Relaxed structures from a DFT study of perovskite SrTiO3 with 1 Zr for Ti in 4 formula units; (001) film at 0% biaxial strain

They can include metastable forms, forms that only their symmetry keeps from distorting, and reference structures, such as a clean host or a free molecule. Many lattices were held, and may come from another functional. Learned potentials proposed many of the starting structures, and made any amorphous part.

A crystal, started in the perovskite structure (12 O, 4 Sr, 3 Ti and 1 Zr atoms), relaxed in r2SCAN+rVV10 while clamped as a (001) film:
20
Lattice="3.9529 3.9529 0 3.9529 -3.9529 0 -0.0114 -0.0135 -7.9554" pbc="T T T"
O 5.866 -1.86 -7.938
O 1.657 0.074 -6.056
Ti 2.019 2.001 -6.066
Zr 2.017 -1.953 -5.97
O 3.917 1.636 -6.043
O 4.049 -1.631 -5.847
O 6.297 -0.057 -5.834
O 1.887 -1.869 -3.895
Sr 0.088 0.065 -3.937
Sr 4.033 0.058 -3.937
O 2.093 1.861 -3.919
O 3.975 -2.026 -2.061
O 5.902 -0.007 -2.082
Ti 2.077 2.049 -2.072
Ti 2.075 -1.897 -1.991
O 2.064 -0.002 -1.861
O 3.971 2.041 -1.879
O 2.098 -2.092 -0.064
Sr 0.043 0.04 -0.098
Sr 4.022 0.034 -0.098

A crystal, started in the perovskite structure (12 O, 4 Sr, 3 Ti and 1 Zr atoms), relaxed in LDA while clamped as a (001) film:
20
Lattice="3.9082 3.9082 0 3.9082 -3.9082 0 -0.0249 -0.0232 -7.8644" pbc="T T T"
O 5.792 -1.803 -7.855
O 1.594 0.067 -6.027
O 3.861 1.576 -5.977
Ti 1.986 1.972 -5.987
Zr 1.983 -1.938 -5.903
O 3.993 -1.591 -5.777
O 6.239 -0.065 -5.722
O 1.852 -1.807 -3.852
Sr 0.089 0.065 -3.883
Sr 3.984 0.054 -3.89
O 2.064 1.791 -3.885
O 5.836 -0.002 -2.102
O 3.936 -2.006 -2.039
Ti 2.037 -1.884 -1.968
Ti 2.04 2.015 -2.042
O 3.932 2.018 -1.855
O 2.042 0.004 -1.798
Sr 3.939 -3.874 -0.105
Sr 3.975 0.032 -0.098
O 5.986 1.789 -0.064
